Relaxed surfaces of Pb2ScRuO6 (C2/m)

Miller indices refer to the conventional cell with roughly a = 9.8 Å, b = 5.7 Å, c = 5.7 Å, beta = 125.4°. A slab's termination, or an adsorbate's site, needn't be the most stable one. Unless it was free, the lattice is the bulk crystal's, which may come from another functional.

A (11-1) slab (36 O, 12 Pb, 6 Ru and 6 Sc atoms), relaxed in r2SCAN with the first 20 atoms held:
60
Lattice="7.9568 0 0 0.0442 8.0427 0 0 0 25.2576" pbc="T T F"
Pb 2.001 2.036 11.502
O 0.279 4.017 11.471
Pb 6.002 6.057 11.502
O 4.28 8.038 11.471
Pb 5.956 1.952 11.586
O 3.721 3.992 11.617
Pb 2 5.973 11.586
O 7.722 8.014 11.617
O 1.895 0.2 13.323
O 5.896 4.222 13.323
O 4.236 2.05 13.543
O 0.279 6.072 13.543
O 7.678 1.904 13.566
Ru 3.978 3.988 13.555
Sc 7.957 3.988 13.555
O 3.721 5.926 13.566
Sc 4.001 8.009 13.555
Ru 7.979 8.009 13.555
O 2.061 3.754 13.786
O 6.062 7.776 13.786
O 0.529 0.037 7.538
Pb 5.961 2.311 7.543
O 4.53 4.058 7.538
Pb 2.005 6.332 7.543
Pb 1.93 1.862 7.563
O 7.621 4.017 7.618
Pb 5.931 5.883 7.563
O 3.664 8.039 7.617
O 5.876 0.444 9.278
O 1.919 4.465 9.278
O 0.462 2.1 9.443
O 4.463 6.121 9.443
Ru 3.981 0.013 9.492
Sc 7.917 0.015 9.487
O 3.534 1.942 9.463
Ru 0.025 4.035 9.492
Sc 3.96 4.036 9.487
O 7.535 5.964 9.463
O 6.077 3.578 9.733
O 2.121 7.6 9.733
O 4.207 3.974 15.514
O 0.251 7.995 15.514
Pb 5.931 1.946 15.64
O 7.717 3.974 15.632
Pb 1.975 5.967 15.64
O 3.761 7.996 15.632
Pb 1.956 2.027 15.763
Pb 5.956 6.048 15.763
O 1.904 4.004 17.357
O 5.905 8.026 17.357
O 3.909 1.887 17.508
O 0.025 2.053 17.509
Sc 4 3.986 17.489
Ru 7.901 3.982 17.464
O 7.91 5.908 17.508
O 4.025 6.074 17.509
Sc 0.044 8.007 17.489
Ru 3.945 8.003 17.464
O 6.043 3.945 17.775
O 2.086 7.966 17.775

A (11-1) slab (36 O, 12 Pb, 6 Ru and 6 Sc atoms), relaxed in r2SCAN:
60
Lattice="7.9568 0 0 0.0442 8.0427 0 0 0 26.8804" pbc="T T F"
O 3.846 3.852 7.481
O 7.847 7.874 7.48
Pb 5.823 2.26 7.655
Pb 1.867 6.282 7.655
O 1.973 0.042 9.077
O 5.974 4.063 9.077
O 7.659 1.918 9.287
O 4.292 1.978 9.347
Ru 3.937 3.994 9.273
O 3.702 5.94 9.287
O 0.336 5.999 9.346
Ru 7.938 8.016 9.273
Sc 7.976 3.959 9.546
Sc 4.019 7.98 9.546
O 2.051 3.817 9.57
O 6.052 7.839 9.57
Pb 5.891 2.029 11.369
O 4.275 4.017 11.352
Pb 1.935 6.05 11.369
O 0.319 8.038 11.352
Pb 1.882 1.861 11.455
O 7.699 3.948 11.501
Pb 5.883 5.882 11.455
O 3.743 7.969 11.501
O 5.838 0.216 13.234
O 1.881 4.237 13.234
O 3.608 1.861 13.433
O 0.304 2.027 13.447
Sc 3.956 3.955 13.44
Ru 7.935 3.955 13.44
O 7.609 5.882 13.434
O 4.305 6.048 13.447
Ru 3.978 7.976 13.44
Sc 7.957 7.976 13.44
O 6.031 3.672 13.647
O 2.075 7.693 13.647
Pb 2.03 2.027 15.425
O 0.214 3.961 15.38
Pb 6.03 6.049 15.425
O 4.214 7.983 15.38
Pb 5.978 1.86 15.512
O 3.637 3.892 15.529
Pb 2.021 5.881 15.512
O 7.638 7.914 15.529
O 1.861 0.071 17.311
Sc 7.894 3.95 17.334
O 5.861 4.092 17.31
Sc 3.938 7.972 17.334
O 7.577 1.91 17.534
O 3.62 5.932 17.534
O 4.21 1.97 17.594
Ru 3.976 3.915 17.608
O 0.254 5.991 17.593
Ru 7.976 7.936 17.608
O 1.939 3.846 17.803
O 5.939 7.868 17.803
Pb 6.046 1.628 19.225
Pb 2.09 5.649 19.225
O 0.066 0.036 19.4
O 4.067 4.058 19.4

A (100) slab (24 O, 8 Pb, 4 Ru and 4 Sc atoms), relaxed in r2SCAN with the first 17 atoms held:
40
Lattice="5.6635 0 0 0 5.7107 0 0 0 29.1661" pbc="T T F"
Ru 2.832 2.794 11.696
Sc 0 5.649 11.696
O 1.459 4.159 11.964
O 4.205 4.159 11.964
O 2.832 2.45 13.611
Pb 0 2.838 13.674
Pb 2.832 5.574 13.696
O 0 0.252 13.76
O 1.373 4.253 15.407
O 4.291 4.253 15.407
Sc 2.832 2.763 15.674
Ru 0 5.618 15.674
O 1.373 1.273 15.942
O 4.291 1.273 15.942
O 0 5.274 17.589
Pb 0 2.688 17.675
Pb 2.832 5.662 17.652
O 1.36 4.332 7.539
O 4.304 4.333 7.539
Sc 2.831 2.884 7.796
Ru 0 5.609 7.813
O 1.366 1.34 7.941
O 4.297 1.34 7.941
Pb 2.831 0.062 9.538
Pb 5.662 2.687 9.596
O 0 5.385 9.633
O 2.832 3.109 9.752
O 1.457 1.434 11.417
O 4.207 1.434 11.417
O 2.916 3.127 17.757
O 4.123 1.208 19.314
O 1.41 1.547 19.353
Ru 2.9 2.713 19.651
Sc 0.012 5.561 19.667
O 4.557 3.808 19.967
O 1.802 4.357 19.99
O 3.008 2.185 21.547
O 0.215 0.459 21.621
Pb 5.265 2.625 21.847
Pb 2.386 5.663 21.84

A (11-2) slab (60 O, 20 Pb, 10 Ru and 10 Sc atoms), relaxed in r2SCAN with the first 34 atoms held:
100
Lattice="9.7666 0 0 -3.1623 10.8303 0 0 0 26.8959" pbc="T T F"
Ru 4.908 4.386 11.654
Ru 3.327 9.801 11.654
O 4.321 2.588 12.147
O 2.74 8.003 12.147
Pb 8.161 5.341 12.316
Pb 6.58 10.756 12.316
O 8.768 2.789 12.413
O 7.187 8.204 12.413
O 3.346 5.157 12.52
O 1.765 10.572 12.52
Sc 3.248 0.931 12.87
Sc 1.667 6.346 12.87
O 1.569 2.12 13.221
O -0.012 7.535 13.221
O 5.914 4.489 13.327
O 4.333 9.904 13.327
Pb 6.52 1.937 13.425
Pb 4.939 7.352 13.425
O 0.594 4.69 13.593
O -0.988 10.105 13.593
Ru 0.007 2.891 14.087
Ru -1.574 8.307 14.087
O 9.187 1.093 14.58
O 7.606 6.508 14.58
Pb 3.26 3.846 14.749
Pb 1.679 9.261 14.749
O 3.867 1.294 14.846
O 2.285 6.709 14.846
O 8.211 3.663 14.953
O 6.63 9.078 14.953
Sc 6.532 4.852 15.303
Sc 4.951 10.267 15.303
O 6.434 0.626 15.653
O 4.853 6.041 15.653
O 4.606 4.449 7.115
O 3.025 9.864 7.115
Pb -0.223 2.713 7.501
Pb -1.804 8.128 7.501
O 0.498 0.455 7.644
O -1.083 5.87 7.644
Sc 3.092 4.006 8.115
Sc 1.511 9.422 8.115
Pb 6.374 4.895 8.305
O 1.607 5.297 8.289
Pb 4.793 10.31 8.305
O 0.026 10.713 8.289
O 7.74 1.819 8.476
O 6.159 7.234 8.476
O 2.05 2.347 8.708
O 0.469 7.763 8.708
Ru 1.583 0.478 9.147
Ru 0.002 5.893 9.147
O -0.467 4.01 9.628
O -2.049 9.425 9.628
Pb 4.751 1.34 9.949
Pb 3.17 6.756 9.949
O 3.886 4.364 9.972
O 2.304 9.779 9.972
O 0.138 1.25 10.268
O -1.444 6.665 10.268
Sc 8.092 2.382 10.359
Sc 6.511 7.797 10.359
O 6.474 3.662 10.813
O 4.892 9.077 10.813
O 2.72 0.615 10.875
Pb 1.509 3.319 10.936
O 1.139 6.03 10.875
Pb -0.072 8.734 10.936
O 7.022 0.808 11.24
O 5.441 6.223 11.24
Pb 1.685 0.449 15.684
Pb 0.104 5.864 15.684
O 1.048 3.003 15.763
O -0.533 8.419 15.763
O 5.452 3.247 16.187
O 3.871 8.662 16.187
Ru 4.859 1.378 16.624
Ru 3.278 6.793 16.624
Pb 7.976 2.265 17.128
O 2.778 4.929 17.089
Pb 6.395 7.68 17.128
O 1.196 10.344 17.089
O 7.07 5.334 17.358
O 5.489 10.749 17.358
O 3.327 2.18 17.47
O 1.746 7.595 17.47
Sc 1.602 3.242 17.628
Sc 0.021 8.657 17.628
O 5.965 1.389 18.142
O 4.383 6.804 18.142
Pb 4.818 4.375 18.217
O 0.054 4.492 18.247
Pb 3.237 9.79 18.217
O -1.527 9.907 18.247
O 0.449 1.725 18.377
O -1.132 7.14 18.377
Ru -1.43 5.355 18.82
Ru -3.011 10.77 18.82
O 7.506 4.96 20.23
O 5.925 10.374 20.229

A (11-1) slab (72 O, 24 Pb, 12 Ru and 12 Sc atoms), relaxed in r2SCAN with the first 56 atoms held:
120
Lattice="8.0428 0 0 -0.0876 15.9134 0 0 0 27.1092" pbc="T T F"
Pb 6.047 1.989 11.502
O 8.018 3.721 11.471
Pb 2.003 5.967 11.502
O 3.975 7.7 11.471
Pb 6.003 9.945 11.502
O 7.974 11.678 11.471
Pb 1.959 13.924 11.502
O 3.931 15.656 11.471
O 8.012 0.279 11.617
Pb 1.941 2.012 11.586
O 3.969 4.257 11.617
Pb 5.941 5.99 11.586
O 7.968 8.236 11.617
Pb 1.897 9.968 11.586
O 3.925 12.214 11.617
Pb 5.897 13.947 11.586
O 4.21 2.084 13.323
O 0.167 6.063 13.323
O 4.167 10.041 13.323
O 0.123 14.019 13.323
O 2.03 3.733 13.543
O 6.029 7.711 13.543
O 1.986 11.689 13.543
O 5.985 15.668 13.543
Sc 3.988 0.022 13.555
Ru 8.009 0.022 13.555
O 1.903 0.29 13.566
Ru 3.966 4 13.555
Sc 7.988 4 13.555
O 5.902 4.268 13.566
Sc 3.944 7.979 13.555
Ru 7.966 7.979 13.555
O 1.859 8.246 13.566
Ru 3.922 11.957 13.555
Sc 7.944 11.957 13.555
O 5.859 12.225 13.566
O 7.765 1.938 13.786
O 3.722 5.916 13.786
O 7.721 9.895 13.786
O 3.678 13.873 13.786
Pb 1.992 2.011 15.524
O 3.963 3.743 15.492
Pb 5.991 5.989 15.524
O 7.963 7.722 15.492
Pb 1.948 9.967 15.524
O 3.92 11.7 15.492
Pb 5.947 13.946 15.524
O 7.919 15.678 15.492
O 3.957 0.301 15.638
Pb 5.929 2.034 15.607
O 7.957 4.279 15.638
Pb 1.886 6.012 15.607
O 3.914 8.258 15.638
Pb 5.885 9.99 15.607
O 7.913 12.236 15.638
Pb 1.842 13.969 15.607
O 3.989 3.401 7.534
O 0.029 7.35 7.548
Pb 2.302 1.914 7.582
Pb 5.811 1.97 7.609
O 0.017 4.34 7.625
Pb 6.356 5.946 7.596
Pb 1.829 5.988 7.604
O 4.026 0.412 7.653
O 0.376 2.063 9.294
O 4.308 6.085 9.264
O 6.09 3.555 9.437
Sc -0.026 8.087 9.407
O 0.166 10.089 9.351
O 4.194 14.004 9.374
O 5.988 0.406 9.501
Ru -0.018 3.955 9.501
Sc 3.997 3.984 9.474
O 1.904 4.434 9.511
O 2.088 7.607 9.467
O 5.89 8.211 9.529
O 1.973 15.689 9.529
Ru 3.903 15.868 9.5
Ru 4.017 7.978 9.644
O 6.051 11.746 9.623
Ru 7.976 11.936 9.65
Sc 3.961 12.003 9.627
O 1.858 12.16 9.631
O 3.76 9.858 9.739
O 7.776 13.864 9.741
Sc -0.069 15.883 9.659
O 3.637 1.943 9.8
O 7.567 5.861 9.764
O 0.321 10.096 17.345
O 4.252 14.015 17.309
O 0.112 2.093 17.368
O 4.129 6.099 17.37
Sc 7.958 0.075 17.45
O 6.031 3.798 17.478
Sc 3.927 3.954 17.482
Ru 7.956 4.021 17.459
O 1.838 4.211 17.486
Ru 3.872 7.979 17.465
Ru 3.985 0.09 17.61
O 5.916 0.268 17.58
O 1.998 7.746 17.58
O 5.8 8.351 17.642
O 5.984 11.523 17.598
Sc 3.892 11.974 17.635
Ru 7.907 12.002 17.608
O 1.9 15.551 17.609
O 3.694 1.953 17.735
Sc 7.915 7.87 17.702
O 1.798 12.402 17.672
O 7.722 5.868 17.758
O 3.58 9.872 17.845
O 7.512 13.894 17.815
Pb 1.533 10.012 19.513
Pb 6.059 9.969 19.505
O 7.871 11.617 19.484
Pb 2.077 13.987 19.5
Pb 5.587 14.043 19.527
O 3.863 15.546 19.456
O 7.859 8.608 19.562
O 3.9 12.556 19.575
